Relaxed structures: C2/m CuAl(10-1) on P63/mmc Pm(0001)

4 cells of CuAl(10-1) on 14 of Pm(0001), with [101] along [5-4-10]; the film is strained by +3.2% and −1.1% in the plane and −0.4% along its normal. The learned potential PET-MAD placed the film on the substrate, for up to three pairs of terminations. DFT then relaxed up to 6 Å on each side of the interface, with the rest of the substrate held and the rest of the film rigid, and the same atoms of each slab alone.

The interface (80 Al, 80 Cu and 56 Pm atoms), relaxed in r2SCAN+rVV10:
216
Lattice="-1.8302 9.5102 0 -16.4722 -3.1701 0 0 0 38.4" pbc="T T F"
Pm -16.457 -1.064 7.294
Pm -12.796 -1.064 7.294
Pm -9.136 -1.063 7.294
Pm -14.627 2.107 7.294
Pm -10.966 2.107 7.294
Pm -7.306 2.107 7.294
Pm -3.645 2.107 7.294
Pm -16.457 5.277 7.294
Pm -12.796 5.277 7.294
Pm -9.136 5.277 7.294
Pm -5.476 5.277 7.294
Pm -1.815 5.277 7.294
Pm -7.306 8.447 7.294
Pm -3.645 8.447 7.294
Pm -14.623 -0.009 10.152
Pm -10.962 -0.009 10.152
Pm -7.302 -0.009 10.152
Pm -3.641 -0.009 10.152
Pm -16.453 3.161 10.152
Pm -12.793 3.161 10.152
Pm -9.132 3.161 10.152
Pm -5.472 3.161 10.152
Pm -1.811 3.161 10.152
Pm -18.283 6.331 10.152
Pm -14.623 6.331 10.152
Pm -10.962 6.331 10.152
Pm -7.302 6.331 10.152
Pm -3.641 6.331 10.152
Pm -9.175 7.387 12.844
Pm -14.595 -2.135 12.902
Pm -10.963 -2.07 12.877
Pm -1.72 1.009 12.949
Pm -5.446 7.296 12.933
Pm -5.499 1.006 13.02
Pm -11.029 4.211 13.124
Pm -1.921 7.216 13.095
Pm -9.3 1.125 13.167
Pm -7.213 4.16 13.264
Pm -14.787 4.262 13.339
Pm -16.435 0.817 13.436
Pm -12.854 0.971 13.436
Pm -3.595 3.938 13.366
Pm -7.522 6.818 15.624
Pm -3.535 -0.032 15.714
Pm -7.48 0.077 15.724
Pm -10.917 6.565 15.66
Pm -17.863 6.404 15.864
Pm -14.149 7.091 15.908
Pm -4.36 6.023 16.028
Pm -16.994 2.963 16.119
Pm -12.889 3.499 16.216
Pm -9.081 3.72 16.303
Pm -10.598 0.785 16.895
Pm -14.556 0.283 16.983
Pm -5.876 2.645 17.032
Pm -2.068 2.907 16.989
Cu -5.608 -0.885 17.891
Cu -3.372 9.204 17.898
Cu -9.813 -1.76 18.026
Cu -14.011 -2.545 18.066
Al -15.218 4.497 18.157
Al -6.849 5.763 18.344
Al -11.09 5.125 18.392
Al -2.785 6.811 18.473
Cu -9.187 6.75 18.641
Al -16.266 -1.889 18.734
Al -3.734 0.534 18.732
Cu -5.188 7.591 18.739
Al -12.121 -1.15 18.801
Al -7.897 -0.389 18.787
Cu -13.377 5.996 18.818
Cu -8.303 1.944 18.906
Cu -17.491 5.248 18.867
Cu -16.972 2.785 19.022
Cu -4.58 5.113 18.994
Cu -12.952 3.559 19.076
Cu -8.741 4.358 19.112
Cu -16.576 0.396 19.242
Cu -12.484 1.166 19.199
Cu -4.158 2.764 19.357
Al -10.582 2.699 19.681
Al -14.743 1.975 19.79
Cu -6.014 1.011 19.936
Al -6.495 3.511 19.916
Al -2.352 4.378 19.858
Cu -14.294 -0.567 20.022
Cu -10.154 0.194 19.96
Cu -1.9 1.847 20.058
Al -11.521 7.247 20.345
Al -7.336 8.048 20.251
Al -3.273 8.903 20.319
Al -15.639 6.451 20.366
Al -9.065 5.9 21.028
Al -4.969 6.66 21.012
Al -17.353 4.272 21.064
Al -13.213 5.078 21.068
Cu -12.71 2.551 21.333
Cu -8.607 3.296 21.32
Al -8.097 0.746 21.401
Cu -16.824 1.788 21.352
Cu -4.481 4.196 21.372
Al -16.339 -0.865 21.502
Al -12.222 -0.074 21.483
Al -3.983 1.495 21.519
Cu -14.522 0.821 22.232
Cu -10.404 1.604 22.195
Cu -6.282 2.399 22.243
Cu -5.831 -0.016 22.347
Al -14.96 3.155 22.347
Cu -2.171 3.212 22.251
Al -10.838 3.941 22.305
Cu -14.06 -1.594 22.389
Cu -9.932 -0.797 22.371
Cu -1.702 0.789 22.398
Al -6.75 4.731 22.377
Al -2.608 5.539 22.391
Cu -7.187 7.056 22.52
Cu -3.075 7.849 22.539
Cu -15.407 5.46 22.575
Cu -11.278 6.25 22.554
Al -9.482 7.945 23.146
Al -5.374 8.715 23.149
Al -17.719 6.341 23.16
Al -13.593 7.141 23.157
Cu -17.218 3.756 23.48
Cu -13.1 4.548 23.48
Cu -8.982 5.341 23.48
Cu -4.864 6.133 23.48
Al -16.735 1.227 23.684
Al -12.617 2.019 23.684
Al -8.498 2.812 23.684
Al -4.38 3.604 23.684
Al -14.332 -0.129 24.46
Al -10.213 0.663 24.46
Al -6.095 1.456 24.46
Al -1.977 2.248 24.46
Cu -13.849 -2.658 24.664
Cu -9.731 -1.866 24.664
Cu -5.613 -1.073 24.664
Cu -1.495 -0.281 24.664
Al -15.185 4.285 24.971
Al -11.066 5.077 24.971
Al -6.948 5.87 24.971
Al -2.83 6.662 24.971
Cu -17.494 5.174 25.637
Cu -13.376 5.967 25.637
Cu -9.258 6.759 25.637
Cu -5.14 7.552 25.637
Cu -17.021 2.719 25.737
Cu -12.903 3.512 25.737
Cu -8.785 4.304 25.737
Cu -4.667 5.097 25.737
Al -16.102 -2.035 25.774
Al -11.984 -1.243 25.774
Al -7.866 -0.45 25.774
Al -3.748 0.342 25.774
Cu -16.55 0.278 25.929
Cu -12.432 1.07 25.929
Cu -8.314 1.863 25.929
Cu -4.196 2.655 25.929
Al -14.748 2.014 26.561
Al -10.63 2.807 26.561
Al -6.512 3.599 26.561
Al -2.394 4.392 26.561
Cu -14.235 -0.659 26.799
Cu -10.117 0.134 26.799
Cu -5.999 0.926 26.799
Cu -1.881 1.719 26.799
Al -15.58 6.337 27.086
Al -11.462 7.13 27.086
Al -7.344 7.922 27.086
Al -3.226 8.715 27.086
Al -17.291 4.131 27.8
Al -13.173 4.923 27.8
Al -9.055 5.716 27.8
Al -4.937 6.508 27.8
Cu -16.824 1.691 28.056
Cu -12.706 2.484 28.056
Cu -8.588 3.276 28.056
Cu -4.47 4.069 28.056
Al -16.327 -0.885 28.4
Al -12.209 -0.093 28.4
Al -8.091 0.7 28.4
Al -3.973 1.492 28.4
Cu -14.519 0.803 28.787
Cu -10.401 1.595 28.787
Cu -6.283 2.388 28.787
Cu -2.165 3.18 28.787
Cu -14.037 -1.695 29.136
Cu -9.918 -0.902 29.136
Cu -5.801 -0.11 29.136
Cu -1.682 0.683 29.136
Cu -15.396 5.374 29.306
Cu -11.278 6.167 29.306
Cu -7.16 6.959 29.306
Cu -3.042 7.751 29.306
Al -14.945 3.03 29.495
Al -10.827 3.823 29.495
Al -6.709 4.615 29.495
Al -2.591 5.408 29.495
Al -17.694 6.213 29.721
Al -13.576 7.006 29.721
Al -9.457 7.798 29.721
Al -5.34 8.591 29.721
Cu -17.204 3.676 30.148
Cu -13.086 4.468 30.148
Cu -8.968 5.261 30.148
Cu -4.85 6.053 30.148
Al -16.721 1.154 30.54
Al -12.603 1.946 30.54
Al -8.485 2.739 30.54
Al -4.367 3.531 30.54
Al -14.34 -0.145 31.016
Al -10.222 0.648 31.016
Al -6.104 1.44 31.016
Al -1.986 2.232 31.016

The strained slab of C2/m CuAl(10-1) alone (80 Al and 80 Cu atoms), relaxed in r2SCAN+rVV10:
160
Lattice="-1.8302 9.5102 0 -16.4722 -3.1701 0 0 0 25.92" pbc="T T F"
Cu -15.706 6.773 6.515
Cu -11.588 7.565 6.515
Cu -7.47 8.358 6.516
Cu -3.352 9.15 6.515
Al -15.232 4.307 6.917
Al -11.114 5.1 6.917
Al -6.996 5.892 6.916
Al -2.878 6.685 6.917
Al -16.148 -2.03 7.208
Al -12.029 -1.238 7.21
Al -7.912 -0.445 7.209
Al -3.793 0.348 7.209
Cu -17.527 5.141 7.218
Cu -13.409 5.933 7.218
Cu -9.291 6.726 7.218
Cu -5.173 7.518 7.218
Cu -17.062 2.72 7.469
Cu -12.944 3.512 7.469
Cu -8.826 4.305 7.469
Cu -4.708 5.097 7.469
Cu -16.589 0.26 7.752
Cu -12.471 1.052 7.752
Cu -8.352 1.845 7.753
Cu -4.234 2.637 7.752
Al -14.762 1.864 8.081
Al -10.644 2.656 8.08
Al -6.526 3.449 8.08
Al -2.408 4.242 8.08
Cu -14.276 -0.657 8.318
Cu -10.158 0.135 8.318
Cu -6.04 0.928 8.318
Cu -1.922 1.72 8.318
Al -15.644 6.431 8.809
Al -11.525 7.224 8.809
Al -7.406 8.017 8.809
Al -3.288 8.809 8.808
Al -17.356 4.245 9.466
Al -13.239 5.038 9.466
Al -9.12 5.83 9.466
Al -5.001 6.623 9.466
Cu -16.867 1.71 9.728
Cu -12.749 2.503 9.728
Cu -8.63 3.296 9.728
Cu -4.512 4.088 9.728
Al -16.353 -0.959 9.913
Al -12.235 -0.166 9.913
Al -8.116 0.626 9.914
Al -3.998 1.418 9.913
Cu -14.547 0.752 10.566
Cu -10.428 1.544 10.566
Cu -6.311 2.337 10.566
Cu -2.193 3.129 10.566
Al -14.997 3.089 10.698
Al -10.879 3.882 10.696
Al -6.761 4.674 10.697
Al -2.643 5.466 10.698
Cu -14.084 -1.649 10.802
Cu -9.966 -0.857 10.802
Cu -5.848 -0.064 10.803
Cu -1.73 0.728 10.803
Cu -15.438 5.388 10.984
Cu -11.32 6.181 10.984
Cu -7.202 6.973 10.984
Cu -3.084 7.766 10.984
Al -17.744 6.273 11.553
Al -13.626 7.065 11.553
Al -9.508 7.858 11.553
Al -5.39 8.65 11.553
Cu -17.246 3.692 11.874
Cu -13.128 4.484 11.874
Cu -9.01 5.277 11.874
Cu -4.892 6.069 11.874
Al -16.763 1.163 12.078
Al -12.645 1.955 12.078
Al -8.527 2.748 12.078
Al -4.409 3.54 12.078
Al -14.36 -0.193 12.854
Al -10.242 0.599 12.854
Al -6.124 1.392 12.854
Al -2.006 2.185 12.854
Cu -15.708 6.788 13.058
Cu -11.59 7.58 13.058
Cu -7.472 8.373 13.058
Cu -3.354 9.165 13.058
Al -15.213 4.221 13.365
Al -11.095 5.013 13.365
Al -6.977 5.806 13.365
Al -2.859 6.598 13.365
Cu -17.522 5.11 14.031
Cu -13.404 5.903 14.031
Cu -9.286 6.695 14.031
Cu -5.168 7.488 14.031
Cu -17.049 2.655 14.131
Cu -12.931 3.448 14.131
Cu -8.813 4.24 14.131
Cu -4.695 5.033 14.131
Al -16.131 -2.1 14.168
Al -12.012 -1.307 14.168
Al -7.894 -0.514 14.168
Al -3.776 0.278 14.168
Cu -16.578 0.214 14.322
Cu -12.46 1.006 14.322
Cu -8.342 1.799 14.322
Cu -4.224 2.591 14.322
Al -14.777 1.95 14.955
Al -10.658 2.743 14.955
Al -6.54 3.535 14.955
Al -2.422 4.328 14.955
Cu -14.263 -0.723 15.193
Cu -10.145 0.07 15.193
Cu -6.027 0.862 15.193
Cu -1.909 1.655 15.193
Al -15.608 6.273 15.48
Al -11.49 7.066 15.48
Al -7.372 7.858 15.48
Al -3.254 8.651 15.48
Al -17.319 4.067 16.194
Al -13.201 4.859 16.194
Al -9.083 5.652 16.194
Al -4.965 6.444 16.194
Cu -16.852 1.627 16.45
Cu -12.734 2.42 16.45
Cu -8.616 3.212 16.45
Cu -4.498 4.005 16.45
Al -16.355 -0.949 16.794
Al -12.237 -0.157 16.794
Al -8.119 0.636 16.794
Al -4.001 1.428 16.794
Cu -14.547 0.739 17.181
Cu -10.429 1.531 17.181
Cu -6.311 2.324 17.181
Cu -2.193 3.116 17.181
Cu -14.065 -1.759 17.529
Cu -9.947 -0.966 17.529
Cu -5.829 -0.174 17.529
Cu -1.711 0.619 17.529
Cu -15.424 5.31 17.7
Cu -11.306 6.103 17.7
Cu -7.188 6.895 17.7
Cu -3.07 7.688 17.7
Al -14.973 2.966 17.889
Al -10.855 3.759 17.889
Al -6.737 4.551 17.889
Al -2.619 5.344 17.889
Al -17.722 6.149 18.115
Al -13.604 6.942 18.115
Al -9.486 7.734 18.115
Al -5.368 8.527 18.115
Cu -17.232 3.612 18.542
Cu -13.114 4.404 18.542
Cu -8.996 5.197 18.542
Cu -4.878 5.989 18.542
Al -16.749 1.09 18.934
Al -12.631 1.882 18.934
Al -8.513 2.675 18.934
Al -4.395 3.467 18.934
Al -14.368 -0.209 19.41
Al -10.25 0.584 19.41
Al -6.132 1.376 19.41
Al -2.014 2.168 19.41
